Relaxed structures from a DFT study of interstitial H in amorphous Ga2O3

They can include metastable forms and reference structures, such as a clean host or a free molecule. Learned potentials proposed many of the starting structures, and made any amorphous part.

A periodic cell (72 Ga, 1 H and 108 O atoms, charge +1), relaxed in r2SCAN:
181
Lattice="12.9476 0 0 0 12.9476 0 0 0 12.9476" pbc="T T T"
Ga 2.162 1.084 0.083
O 12.246 6.059 0.202
O 10.461 0.298 0.268
O 2.594 7.038 0.268
Ga 2.097 8.807 0.267
Ga 9.16 4.959 0.458
Ga 6.396 5.942 0.483
O 4.291 9.622 0.52
Ga 12.226 10.162 0.451
O 6.088 11.542 0.45
O 0.42 0.893 0.734
O 0.093 3.625 0.923
Ga 6.242 9.668 0.892
O 8.244 9.547 1.037
O 3.637 3.867 1.053
Ga 9.806 1.747 1.225
Ga 6.983 2.714 1.176
O 7.503 4.642 1.164
Ga 3.318 11.101 1.164
O 5.581 1.346 1.347
O 10.211 3.69 1.387
Ga 3.536 5.71 1.41
O 9.522 6.571 1.384
O 10.905 8.843 1.41
Ga 11.339 7.049 1.479
O 6.656 7.441 1.561
O 1.952 9.963 1.744
O 2.715 1.505 1.819
Ga 5.655 12.582 1.939
Ga 8.417 7.92 1.986
Ga 0.056 1.907 2.227
Ga 4.273 2.509 2.163
O 12.068 10.947 2.17
Ga 0.381 4.827 2.279
O 8.315 1.854 2.353
H 10.23 3.833 2.361
O 11.196 1.54 2.623
O 2.07 5.538 2.577
O 3.941 12.101 2.594
O 4.91 5.968 2.741
O 5.987 9.66 2.738
O 5.939 3.323 2.781
O 12.194 6.203 2.901
Ga 5.358 7.869 3.045
O 3.526 8.059 3.038
Ga 10.723 9.897 2.989
O 6.92 12.196 3.225
O 0.853 0.545 3.391
Ga 2.767 0.53 3.488
O 0.226 3.347 3.461
Ga 0.062 11.848 3.465
Ga 6.134 4.898 3.635
Ga 2.384 9.438 3.636
Ga 7.799 0.783 3.681
O 9.265 10.874 3.663
O 8.259 8.442 3.753
Ga 7.396 10.335 3.817
O 3.95 2.008 3.947
Ga 2.559 6.687 3.926
O 1.28 7.998 4.145
O 11.289 8.555 4.097
O 7.723 5.608 4.233
O 1.466 10.918 4.24
Ga 10.691 1.947 4.349
O 10.091 3.677 4.315
Ga 12.658 7.163 4.481
O 9.388 0.683 4.699
O 11.639 11.903 4.709
O 5.731 7.585 4.868
O 6.926 1.714 5.03
Ga 5.27 2.537 5.117
Ga 7.638 7.306 5.116
Ga 0.111 3.593 5.251
Ga 9.096 4.804 5.285
O 0.547 5.483 5.31
O 3.511 9.786 5.28
Ga 9.783 11.724 5.3
O 2.777 0.11 5.378
O 5.505 4.407 5.356
O 3.138 5.936 5.442
O 6.593 10.139 5.492
O 9.544 6.691 5.727
O 11.989 1.623 5.791
Ga 10.518 8.316 5.767
Ga 2.421 11.257 5.875
O 1.701 3.152 6.139
Ga 5.049 9.016 6.083
O 9.903 9.951 6.228
O 8.057 12.275 6.16
O 12.1 7.489 6.258
Ga 12.199 12.705 6.286
Ga 8.201 1.143 6.374
Ga 4.704 5.745 6.39
Ga 2.606 1.574 6.528
O 11.838 4.081 6.588
Ga 2.022 4.991 6.634
O 4.412 2.009 6.685
O 0.722 11.804 6.824
O 8.471 4.682 7.044
O 7.465 7.443 6.964
Ga 6.799 11.271 7.032
O 9.56 2.141 7.101
Ga 12.226 5.862 7.128
O 10.6 12.282 7.131
O 4.691 7.381 7.281
Ga 11.287 2.589 7.467
O 3.627 4.763 7.637
O 7.182 1.961 7.718
O 3.045 11.118 7.707
Ga 9.054 6.408 7.752
O 5.57 9.896 7.755
Ga 9.962 10.722 7.935
Ga 5.507 1.415 8.041
O 0.909 5.672 8
O 5.655 12.519 7.993
O 1.878 0.983 8.157
Ga 7.597 8.852 8.162
Ga 8.497 3.245 8.291
O 10.853 5.993 8.304
O 9.44 8.268 8.343
O 8.112 10.623 8.303
Ga 1.658 12.091 8.426
Ga 4.545 11.241 8.821
O 12.165 1.802 8.903
Ga 5.113 7.159 9.048
O 10.199 3.5 9.181
Ga 3.841 3.975 9.274
O 4.584 2.243 9.424
O 1.858 3.483 9.411
O 5.539 5.374 9.35
O 11.002 10.181 9.388
O 6.686 8.011 9.513
Ga 0.989 1.869 9.573
O 8.692 5.921 9.58
Ga 0.938 5.052 9.751
O 0.771 11.303 9.796
O 7.495 3.398 9.911
Ga 10.367 8.483 9.908
O 3.323 12.394 10.03
Ga 10.542 5.302 10.054
Ga 10.712 2.022 10.207
Ga 7.144 5.143 10.232
O 8.983 1.228 10.471
O 4.139 7.741 10.536
O 5.314 10.754 10.517
O 12.333 4.67 10.625
O 11.422 7.227 10.624
Ga 12.009 11.182 10.627
Ga 4.249 0.906 10.732
O 11.222 12.865 10.731
O 1.433 6.485 10.84
O 6.106 0.595 11.039
O 3.501 4.668 10.975
O 1.029 0.919 11.158
Ga 7.396 7.883 11.175
O 9.018 8.668 11.206
Ga 7.372 2.122 11.263
Ga 1.907 11.514 11.314
Ga 3.24 6.449 11.537
Ga 4.472 9.375 11.517
O 2.584 9.751 11.608
Ga 6.455 11.811 11.581
Ga 12.863 7.114 11.748
O 8.303 11.519 11.693
Ga 9.541 12.895 11.664
O 11.545 2.353 11.822
O 7.33 6.16 11.825
O 10.123 4.759 11.888
O 3.453 1.959 11.984
O 6.272 8.934 12.127
O 10.874 10.432 12.127
Ga 12.301 0.626 12.227
O 0.159 11.459 12.247
O 6.093 3.242 12.277
Ga 4.316 3.63 12.299
Ga 11.904 4.128 12.439
Ga 9.152 10.005 12.466
O 4.715 5.849 12.845
O 0.264 8.648 12.794
O 2.842 12.282 12.779
O 8.317 2.129 12.871

A periodic cell (72 Ga, 1 H and 108 O atoms, charge +1), relaxed in HSE06:
181
Lattice="12.9476 0 0 0 12.9476 0 0 0 12.9476" pbc="T T T"
Ga 2.171 1.083 0.094
O 12.238 6.077 0.196
O 10.467 0.323 0.264
O 2.625 7.049 0.266
Ga 2.093 8.805 0.265
Ga 12.224 10.16 0.45
O 6.105 11.556 0.444
Ga 9.179 4.958 0.474
Ga 6.405 5.938 0.458
O 4.307 9.647 0.512
O 0.424 0.935 0.718
O 0.071 3.648 0.933
Ga 6.249 9.688 0.878
O 8.245 9.529 1.014
O 3.631 3.859 1.059
O 7.511 4.641 1.13
Ga 9.797 1.746 1.235
Ga 6.984 2.716 1.175
Ga 3.316 11.1 1.162
O 5.592 1.347 1.369
O 10.196 3.681 1.41
Ga 3.54 5.7 1.412
O 9.526 6.573 1.392
O 10.915 8.842 1.418
Ga 11.341 7.051 1.486
O 6.652 7.413 1.567
O 1.969 9.951 1.747
O 2.733 1.498 1.822
Ga 5.661 12.58 1.939
Ga 8.404 7.914 1.979
Ga 0.044 1.904 2.231
Ga 4.284 2.507 2.167
O 12.075 10.938 2.171
Ga 0.386 4.827 2.295
O 8.307 1.843 2.355
H 10.21 3.818 2.381
O 11.192 1.544 2.633
O 2.07 5.55 2.575
O 3.947 12.101 2.584
O 6.013 9.653 2.72
O 5.939 3.347 2.765
O 4.879 5.975 2.771
O 12.207 6.21 2.902
Ga 5.364 7.875 3.039
Ga 10.732 9.893 2.991
O 3.537 8.073 3.051
O 6.926 12.194 3.221
O 0.86 0.529 3.365
Ga 2.773 0.53 3.483
O 0.231 3.341 3.465
Ga 0.065 11.839 3.466
Ga 6.109 4.903 3.649
Ga 2.384 9.433 3.649
Ga 7.794 0.78 3.686
O 8.264 8.436 3.745
O 9.27 10.861 3.671
Ga 7.399 10.333 3.816
O 3.965 2.001 3.946
Ga 2.592 6.685 3.923
O 11.305 8.556 4.099
O 7.702 5.605 4.248
O 1.302 7.982 4.16
O 1.462 10.91 4.245
O 10.076 3.672 4.325
Ga 10.678 1.945 4.354
Ga 12.675 7.164 4.482
O 9.38 0.681 4.703
O 11.638 11.905 4.703
O 5.741 7.61 4.858
O 6.919 1.706 5.033
Ga 5.265 2.527 5.13
Ga 7.635 7.309 5.11
Ga 0.114 3.587 5.254
Ga 9.086 4.81 5.282
O 0.543 5.471 5.321
O 3.509 9.794 5.287
Ga 9.781 11.719 5.303
O 2.762 0.113 5.372
O 5.491 4.398 5.366
O 3.135 5.926 5.448
O 6.593 10.148 5.486
O 9.546 6.688 5.718
O 11.977 1.614 5.791
Ga 10.526 8.307 5.758
Ga 2.417 11.26 5.877
O 1.699 3.143 6.141
Ga 5.051 9.024 6.076
O 9.92 9.941 6.227
O 8.06 12.277 6.167
O 12.1 7.474 6.25
Ga 12.194 12.697 6.28
Ga 8.196 1.142 6.378
Ga 4.686 5.724 6.415
Ga 2.6 1.565 6.533
O 11.844 4.067 6.59
Ga 2.011 4.986 6.632
O 4.406 1.988 6.688
O 0.72 11.811 6.823
O 8.478 4.679 7.042
O 7.484 7.447 6.955
Ga 6.8 11.267 7.031
O 9.553 2.13 7.116
Ga 12.226 5.852 7.124
O 10.602 12.267 7.122
O 4.704 7.371 7.275
Ga 11.28 2.581 7.459
O 3.609 4.75 7.647
O 7.175 1.969 7.712
Ga 9.064 6.403 7.744
O 5.559 9.906 7.742
O 3.042 11.134 7.708
Ga 9.968 10.712 7.929
Ga 5.508 1.411 8.044
O 0.904 5.662 8.001
O 5.662 12.519 7.999
O 1.863 0.98 8.159
Ga 7.617 8.841 8.155
Ga 8.494 3.247 8.293
O 10.855 5.986 8.298
O 9.451 8.263 8.342
O 8.118 10.609 8.285
Ga 1.65 12.087 8.428
Ga 4.546 11.246 8.818
O 12.152 1.814 8.903
Ga 5.115 7.168 9.045
O 10.189 3.507 9.184
Ga 3.816 3.959 9.28
O 5.541 5.387 9.335
O 4.573 2.237 9.419
O 1.845 3.483 9.435
O 11.001 10.186 9.39
O 6.686 8.024 9.502
Ga 0.975 1.868 9.571
O 8.697 5.92 9.57
Ga 0.932 5.059 9.753
O 0.769 11.302 9.799
O 7.491 3.404 9.914
Ga 10.37 8.489 9.906
O 3.327 12.393 10.037
Ga 10.539 5.303 10.051
Ga 10.706 2.039 10.207
Ga 7.142 5.154 10.208
O 8.988 1.242 10.48
O 4.142 7.742 10.538
O 5.314 10.76 10.519
O 12.328 4.688 10.627
O 11.427 7.238 10.614
Ga 12.007 11.189 10.633
Ga 4.246 0.906 10.733
O 11.222 12.866 10.74
O 1.434 6.48 10.849
O 6.103 0.6 11.037
O 3.516 4.668 10.974
O 1.023 0.914 11.145
Ga 7.391 7.896 11.163
O 9.011 8.68 11.19
Ga 7.368 2.13 11.269
Ga 1.9 11.514 11.317
Ga 3.246 6.448 11.536
Ga 4.473 9.381 11.518
O 2.588 9.756 11.618
Ga 6.459 11.821 11.574
Ga 12.859 7.12 11.744
O 8.308 11.533 11.695
Ga 9.545 12.91 11.669
O 11.556 2.368 11.806
O 7.309 6.174 11.795
O 10.129 4.767 11.899
O 3.45 1.956 11.985
O 6.268 8.932 12.126
O 10.874 10.428 12.13
Ga 12.307 0.648 12.215
O 0.156 11.454 12.247
O 6.083 3.226 12.287
Ga 4.313 3.629 12.307
Ga 11.909 4.142 12.434
Ga 9.149 10.011 12.451
O 0.267 8.65 12.791
O 2.826 12.279 12.785
O 8.309 2.116 12.876
O 4.717 5.821 12.854

A periodic cell (72 Ga and 108 O atoms), relaxed in r2SCAN:
180
Lattice="12.9476 0 0 0 12.9476 0 0 0 12.9476" pbc="T T T"
Ga 2.125 1.092 0.081
O 12.188 6.008 0.263
O 2.651 7.06 0.284
Ga 2.054 8.797 0.291
O 10.474 0.44 0.384
O 6.03 11.567 0.427
Ga 9.241 4.901 0.487
Ga 6.444 5.89 0.458
O 4.265 9.643 0.526
Ga 12.198 10.122 0.48
O 0.397 0.882 0.765
Ga 6.217 9.704 0.865
O 0.192 3.597 0.958
O 7.545 4.525 1.048
O 8.206 9.559 0.979
Ga 6.978 2.627 1.076
O 10.429 3.633 1.069
O 3.605 3.862 1.056
Ga 3.286 11.109 1.166
O 5.545 1.343 1.354
Ga 3.55 5.705 1.417
O 9.505 6.526 1.415
Ga 10.042 1.88 1.463
Ga 11.314 7.015 1.548
O 10.825 8.8 1.489
O 6.685 7.368 1.577
O 2.691 1.513 1.83
O 1.933 9.966 1.765
Ga 8.442 7.943 1.937
Ga 5.638 12.581 1.938
Ga 4.261 2.52 2.167
O 12.056 10.916 2.2
O 8.368 1.942 2.284
Ga 0.172 1.952 2.264
Ga 0.387 4.834 2.296
O 2.075 5.576 2.575
O 3.932 12.096 2.604
O 5.94 3.339 2.733
O 6.007 9.665 2.71
O 11.328 1.55 2.784
O 4.879 5.968 2.787
O 12.224 6.219 2.957
Ga 5.38 7.866 3.021
O 3.548 8.093 3.046
Ga 10.717 9.876 3.04
O 6.955 12.238 3.179
O 0.886 0.532 3.417
Ga 2.782 0.519 3.508
O 0.325 3.377 3.517
Ga 0.048 11.856 3.479
Ga 7.827 0.848 3.61
Ga 6.135 4.887 3.632
O 8.277 8.46 3.717
Ga 2.386 9.452 3.656
O 9.269 10.89 3.672
Ga 7.41 10.349 3.795
O 3.962 1.999 3.946
Ga 2.603 6.702 3.922
O 7.72 5.613 4.236
O 1.313 7.999 4.186
O 11.324 8.58 4.173
O 1.444 10.915 4.269
Ga 10.72 1.981 4.464
O 10.151 3.693 4.455
Ga 12.683 7.181 4.535
O 9.383 0.705 4.665
O 11.639 11.926 4.738
O 5.752 7.614 4.847
O 6.936 1.74 4.981
Ga 5.268 2.534 5.124
Ga 7.659 7.329 5.091
Ga 0.12 3.606 5.296
Ga 9.088 4.821 5.3
O 3.512 9.808 5.284
Ga 9.78 11.75 5.304
O 2.789 0.107 5.408
O 5.51 4.401 5.357
O 0.542 5.506 5.379
O 3.142 5.928 5.443
O 6.585 10.171 5.46
O 9.551 6.715 5.732
Ga 10.537 8.337 5.838
O 12.017 1.631 5.856
Ga 2.398 11.26 5.902
Ga 5.055 9.024 6.058
O 1.719 3.163 6.17
O 9.898 9.98 6.247
O 8.052 12.292 6.154
Ga 8.188 1.161 6.341
O 12.119 7.511 6.319
Ga 12.198 12.721 6.327
Ga 4.704 5.733 6.396
Ga 2.599 1.574 6.558
O 4.412 2.007 6.685
O 11.902 4.08 6.674
Ga 2.017 5.011 6.66
O 7.466 7.473 6.94
O 0.715 11.813 6.858
Ga 6.784 11.284 7.012
O 9.552 2.153 7.06
O 8.451 4.697 7.052
O 10.578 12.319 7.139
Ga 12.252 5.875 7.176
O 4.688 7.382 7.262
Ga 11.268 2.614 7.523
O 3.622 4.762 7.642
O 7.168 1.961 7.694
Ga 9.052 6.42 7.746
O 5.557 9.904 7.726
O 3.006 11.08 7.732
Ga 5.498 1.412 8.047
Ga 9.932 10.773 7.95
O 5.617 12.516 7.967
O 0.935 5.695 8.057
O 1.887 0.981 8.189
Ga 7.604 8.86 8.153
Ga 8.503 3.242 8.279
O 10.848 5.997 8.318
O 9.448 8.283 8.332
O 8.082 10.639 8.296
Ga 1.644 12.085 8.477
Ga 4.527 11.225 8.807
O 12.165 1.716 8.887
Ga 5.089 7.177 9.037
O 10.226 3.459 9.149
Ga 3.807 3.983 9.28
O 5.51 5.396 9.344
O 4.544 2.253 9.41
O 1.823 3.472 9.447
O 10.952 10.233 9.406
O 8.669 5.94 9.546
O 6.658 8.037 9.491
Ga 0.96 1.85 9.608
Ga 0.913 5.047 9.808
O 0.686 11.334 9.827
O 7.448 3.425 9.856
Ga 10.344 8.527 9.922
O 3.258 12.365 10.018
Ga 10.536 5.303 10.059
Ga 10.706 1.915 10.176
Ga 7.133 5.176 10.199
O 8.942 1.258 10.377
O 4.107 7.755 10.527
O 5.278 10.75 10.511
Ga 4.141 0.904 10.694
O 12.311 4.75 10.701
O 11.387 7.281 10.654
Ga 11.907 11.242 10.688
O 5.997 0.571 10.903
O 1.415 6.491 10.893
O 11.123 12.905 10.861
O 3.481 4.683 10.976
Ga 7.231 2.093 11.126
O 8.934 8.775 11.143
O 1.033 0.881 11.188
Ga 7.352 7.917 11.163
Ga 1.822 11.52 11.346
Ga 3.227 6.462 11.542
Ga 4.416 9.388 11.524
O 2.526 9.752 11.634
Ga 6.411 11.845 11.56
O 11.617 2.364 11.721
O 8.264 11.646 11.746
O 10.027 4.811 11.798
O 7.287 6.194 11.781
Ga 12.8 7.04 11.788
Ga 9.272 0.29 11.938
O 3.427 1.968 11.984
O 6.207 8.925 12.13
O 6.064 3.221 12.232
O 10.861 10.358 12.151
Ga 12.238 0.65 12.28
Ga 4.294 3.645 12.303
O 0.116 11.432 12.297
Ga 9.099 10.106 12.415
Ga 11.769 4.053 12.559
O 8.046 1.637 12.73
O 2.813 12.287 12.784
O 4.74 5.798 12.858
O 0.221 8.577 12.884

A periodic cell (72 Ga, 1 H and 108 O atoms, charge -1), relaxed in r2SCAN:
181
Lattice="12.9476 0 0 0 12.9476 0 0 0 12.9476" pbc="T T T"
Ga 2.114 1.086 0.031
O 0.22 8.594 0.038
O 12.135 6.016 0.248
O 2.632 7.047 0.293
Ga 2.09 8.796 0.312
O 10.458 0.411 0.362
O 5.957 11.574 0.375
Ga 9.138 4.829 0.457
Ga 6.425 5.928 0.52
O 4.249 9.606 0.494
Ga 12.295 10.212 0.455
O 0.38 0.894 0.729
Ga 6.994 2.54 0.917
O 0.156 3.624 0.935
Ga 6.222 9.686 0.85
O 8.175 9.653 0.974
O 10.362 3.597 1.05
O 3.724 3.88 1.059
O 7.425 4.439 1.076
Ga 3.322 11.114 1.134
O 5.559 1.412 1.426
Ga 10.027 1.837 1.446
Ga 3.59 5.731 1.419
O 9.42 6.397 1.41
O 6.749 7.465 1.512
Ga 11.217 6.903 1.581
O 10.51 8.635 1.654
O 2.663 1.529 1.771
O 1.976 9.98 1.776
Ga 8.561 8.007 1.898
Ga 5.648 12.593 1.901
O 8.321 1.922 2.227
Ga 0.182 1.95 2.245
Ga 4.215 2.544 2.228
O 12.042 10.805 2.203
Ga 0.409 4.823 2.307
O 2.124 5.537 2.576
O 3.94 12.128 2.562
O 5.047 5.962 2.679
O 5.963 9.693 2.693
O 11.326 1.532 2.754
O 12.244 6.225 2.956
Ga 5.443 7.872 3.017
O 5.813 3.283 3.148
O 3.582 8.026 3.052
Ga 10.664 9.83 3.085
O 7.013 12.205 3.057
O 0.86 0.461 3.342
Ga 2.738 0.503 3.478
O 0.383 3.359 3.499
Ga 0.034 11.786 3.486
Ga 7.767 0.854 3.585
O 8.267 8.499 3.684
Ga 2.424 9.421 3.652
O 9.277 10.912 3.699
Ga 6.197 4.946 3.751
Ga 7.414 10.342 3.756
Ga 2.586 6.676 3.941
O 3.774 2.012 3.961
O 7.837 5.641 4.22
O 1.319 7.984 4.162
O 11.401 8.661 4.261
O 1.43 10.861 4.271
Ga 10.768 1.931 4.453
O 9.347 0.756 4.634
Ga 12.668 7.214 4.568
O 10.708 3.757 4.694
O 11.63 11.951 4.738
H 8.163 3.104 4.77
O 5.822 7.623 4.829
O 6.694 1.375 5
Ga 5.257 2.585 4.968
Ga 7.792 7.323 5.107
Ga 12.815 3.711 5.242
Ga 8.962 4.365 5.205
O 3.536 9.799 5.258
Ga 9.781 11.77 5.327
O 2.731 0.085 5.384
O 0.444 5.538 5.371
O 3.108 5.871 5.447
O 6.584 10.227 5.426
O 5.57 4.465 5.478
O 9.583 6.9 5.795
O 12.012 1.584 5.881
Ga 10.605 8.423 5.942
Ga 2.396 11.24 5.888
Ga 5.101 9.009 6.024
O 1.605 3.175 6.082
O 8.129 12.305 6.219
Ga 8.139 1.196 6.286
O 9.921 10.057 6.295
Ga 2.547 1.63 6.448
O 12.19 7.581 6.392
Ga 12.217 12.698 6.351
Ga 4.657 5.719 6.461
O 4.357 2.078 6.58
Ga 1.948 4.945 6.644
O 0.716 11.758 6.858
O 12.104 4.058 6.951
O 8.554 4.717 7.015
O 7.422 7.485 6.957
Ga 6.797 11.305 6.984
O 9.537 2.146 7.057
Ga 12.265 5.926 7.232
O 10.613 12.366 7.193
O 4.647 7.397 7.258
Ga 11.271 2.569 7.497
O 7.126 2.027 7.624
O 3.556 4.747 7.661
Ga 9.078 6.444 7.675
O 5.571 9.909 7.693
O 3.01 11.072 7.712
Ga 5.444 1.45 7.905
O 5.602 12.542 7.909
Ga 9.901 10.849 7.993
O 1.858 1.008 8.127
O 0.981 5.778 8.069
Ga 8.49 3.277 8.23
Ga 7.607 8.866 8.161
O 9.442 8.316 8.349
O 8.055 10.66 8.322
O 10.853 6.061 8.355
Ga 1.664 12.111 8.449
Ga 4.543 11.219 8.748
O 12.126 1.677 8.899
Ga 5.099 7.19 9.024
O 10.191 3.466 9.149
O 4.522 2.237 9.343
Ga 3.729 3.945 9.274
O 5.514 5.413 9.318
O 10.917 10.266 9.442
O 1.778 3.491 9.458
O 8.652 5.949 9.511
O 6.651 8.065 9.513
Ga 0.932 1.858 9.558
O 7.452 3.429 9.822
Ga 0.864 5.082 9.792
O 0.694 11.351 9.8
Ga 10.348 8.527 9.924
Ga 10.485 5.251 10.022
O 3.229 12.375 9.982
Ga 10.674 1.932 10.147
Ga 7.125 5.181 10.18
O 8.937 1.206 10.304
O 4.094 7.741 10.517
O 5.238 10.749 10.468
Ga 4.15 0.901 10.632
O 12.263 4.747 10.678
O 11.466 7.366 10.655
Ga 11.926 11.246 10.674
O 5.994 0.534 10.844
O 1.403 6.467 10.941
O 11.116 12.891 10.866
Ga 7.24 2.034 11.009
O 3.502 4.659 10.978
O 1.01 0.929 11.165
Ga 7.366 7.891 11.175
O 8.963 8.734 11.192
Ga 1.861 11.499 11.297
Ga 3.231 6.443 11.546
Ga 4.416 9.368 11.49
Ga 6.404 11.809 11.516
O 2.513 9.729 11.617
O 11.546 2.38 11.714
O 8.26 11.621 11.695
O 9.978 4.804 11.786
O 7.282 6.164 11.804
Ga 12.804 7.083 11.832
Ga 9.296 0.243 11.877
O 3.444 1.948 11.948
O 6.225 8.97 12.084
Ga 12.228 0.7 12.243
O 6.072 3.145 12.157
O 10.883 10.357 12.217
Ga 4.317 3.61 12.282
O 0.158 11.45 12.256
Ga 9.107 10.11 12.419
Ga 11.727 4.081 12.545
O 8.04 1.567 12.634
O 4.742 5.848 12.833
O 2.813 12.278 12.751

A periodic cell (72 Ga, 1 H and 108 O atoms, charge -1), relaxed in HSE06:
181
Lattice="12.9476 0 0 0 12.9476 0 0 0 12.9476" pbc="T T T"
Ga 2.128 1.07 0.036
O 0.261 8.586 0.147
O 12.053 6.089 0.156
O 10.476 0.464 0.338
O 2.7 7.048 0.308
Ga 2.126 8.782 0.358
O 5.973 11.582 0.37
Ga 9.133 4.838 0.455
Ga 6.434 5.926 0.505
O 4.288 9.611 0.49
Ga 12.321 10.208 0.465
O 0.385 0.957 0.709
Ga 6.248 9.694 0.843
Ga 7.004 2.529 0.887
O 0.131 3.695 0.917
O 10.358 3.605 1.014
O 7.422 4.429 1.044
O 8.189 9.635 0.967
O 3.724 3.859 1.064
Ga 3.353 11.11 1.134
Ga 10.029 1.859 1.44
Ga 3.605 5.708 1.432
O 9.417 6.392 1.418
O 5.588 1.422 1.465
O 6.748 7.453 1.507
Ga 11.218 6.909 1.566
O 10.498 8.624 1.674
O 2.688 1.507 1.768
O 2.037 9.977 1.809
Ga 8.557 7.997 1.907
Ga 5.665 12.593 1.898
O 8.324 1.927 2.211
Ga 4.223 2.537 2.241
O 12.053 10.788 2.217
Ga 0.17 1.939 2.258
Ga 0.427 4.821 2.324
O 2.14 5.533 2.592
O 3.962 12.132 2.555
O 5.044 5.969 2.695
O 5.986 9.687 2.682
O 11.316 1.55 2.751
O 12.261 6.233 2.928
Ga 5.448 7.877 3.019
O 7.029 12.206 3.049
O 3.592 8.023 3.089
Ga 10.672 9.816 3.09
O 5.78 3.309 3.19
O 0.867 0.433 3.307
Ga 2.743 0.495 3.469
O 0.378 3.347 3.494
Ga 0.038 11.766 3.499
Ga 7.763 0.863 3.569
O 8.264 8.49 3.688
Ga 2.43 9.411 3.681
O 9.283 10.888 3.713
Ga 6.165 4.965 3.801
Ga 7.417 10.336 3.761
O 3.767 2 3.964
Ga 2.604 6.666 3.962
O 7.819 5.639 4.248
O 1.331 7.965 4.183
O 11.409 8.653 4.273
O 1.415 10.838 4.298
Ga 10.744 1.93 4.448
O 9.336 0.749 4.616
Ga 12.674 7.202 4.567
O 10.694 3.753 4.68
O 11.629 11.969 4.735
H 8.157 3.097 4.753
O 5.835 7.64 4.827
O 6.69 1.381 4.983
Ga 5.244 2.586 4.972
Ga 7.789 7.327 5.117
Ga 12.786 3.715 5.237
Ga 8.952 4.36 5.202
O 0.444 5.521 5.35
O 3.532 9.805 5.272
Ga 9.779 11.771 5.322
O 2.701 0.085 5.378
O 6.574 10.229 5.421
O 5.552 4.464 5.522
O 3.104 5.859 5.476
O 9.579 6.919 5.816
O 11.995 1.598 5.867
Ga 2.382 11.241 5.899
Ga 10.613 8.431 5.951
Ga 5.095 9.002 6.025
O 1.565 3.163 6.098
O 8.118 12.3 6.21
Ga 8.118 1.185 6.268
O 9.956 10.07 6.318
Ga 12.206 12.711 6.346
Ga 2.524 1.624 6.444
O 12.179 7.551 6.39
Ga 4.627 5.685 6.534
O 4.337 2.061 6.574
Ga 1.914 4.94 6.636
O 12.047 4.079 6.938
O 0.702 11.784 6.871
O 9.506 2.152 7.021
O 8.566 4.716 7.011
O 7.432 7.502 6.966
Ga 6.779 11.301 6.972
O 10.591 12.404 7.163
Ga 12.232 5.932 7.272
O 4.647 7.389 7.266
Ga 11.241 2.566 7.468
O 7.099 2.008 7.61
O 3.502 4.709 7.689
Ga 9.07 6.452 7.682
O 5.551 9.911 7.683
O 2.993 11.08 7.715
Ga 5.416 1.433 7.898
O 5.585 12.531 7.9
Ga 9.881 10.91 7.99
O 1.85 1.011 8.138
O 0.953 5.763 8.07
Ga 8.442 3.263 8.2
Ga 7.639 8.874 8.165
O 8.042 10.668 8.298
O 10.84 6.081 8.421
O 9.452 8.309 8.377
Ga 1.655 12.11 8.463
Ga 4.534 11.206 8.743
O 12.104 1.671 8.862
Ga 5.131 7.218 9.026
O 10.153 3.401 9.124
O 4.477 2.198 9.332
Ga 3.616 3.866 9.28
O 5.544 5.45 9.254
O 1.707 3.495 9.509
O 8.63 5.897 9.489
O 6.678 8.101 9.52
O 10.835 10.368 9.464
Ga 0.896 1.845 9.553
O 7.437 3.407 9.816
Ga 0.825 5.118 9.805
O 0.695 11.345 9.811
Ga 10.417 8.568 9.904
Ga 10.392 5.109 9.972
O 3.221 12.352 9.991
Ga 10.67 1.869 10.127
Ga 7.093 5.165 10.163
O 8.935 1.169 10.306
O 4.128 7.728 10.537
O 11.904 7.869 10.502
O 5.231 10.742 10.467
Ga 4.145 0.871 10.637
O 12.195 4.857 10.658
Ga 11.933 11.244 10.694
O 5.991 0.51 10.833
O 11.14 12.909 10.876
Ga 7.237 2.003 10.997
O 3.558 4.634 10.958
O 1.442 6.411 10.996
O 0.995 0.939 11.158
Ga 7.407 7.892 11.169
O 9.051 8.652 11.229
Ga 1.866 11.451 11.306
Ga 4.438 9.355 11.498
Ga 6.415 11.787 11.507
Ga 3.268 6.415 11.554
O 11.564 2.434 11.651
O 2.533 9.703 11.65
O 8.272 11.59 11.696
O 9.937 4.821 11.769
O 7.258 6.165 11.777
Ga 12.85 7.159 11.821
Ga 9.298 0.22 11.885
O 3.449 1.928 11.947
O 6.272 8.99 12.07
Ga 12.237 0.77 12.224
O 6.072 3.105 12.153
Ga 4.326 3.591 12.289
O 10.89 10.404 12.261
O 0.181 11.425 12.26
Ga 9.13 10.078 12.416
Ga 11.716 4.134 12.52
O 8.029 1.528 12.62
O 4.753 5.787 12.836
O 2.808 12.261 12.754
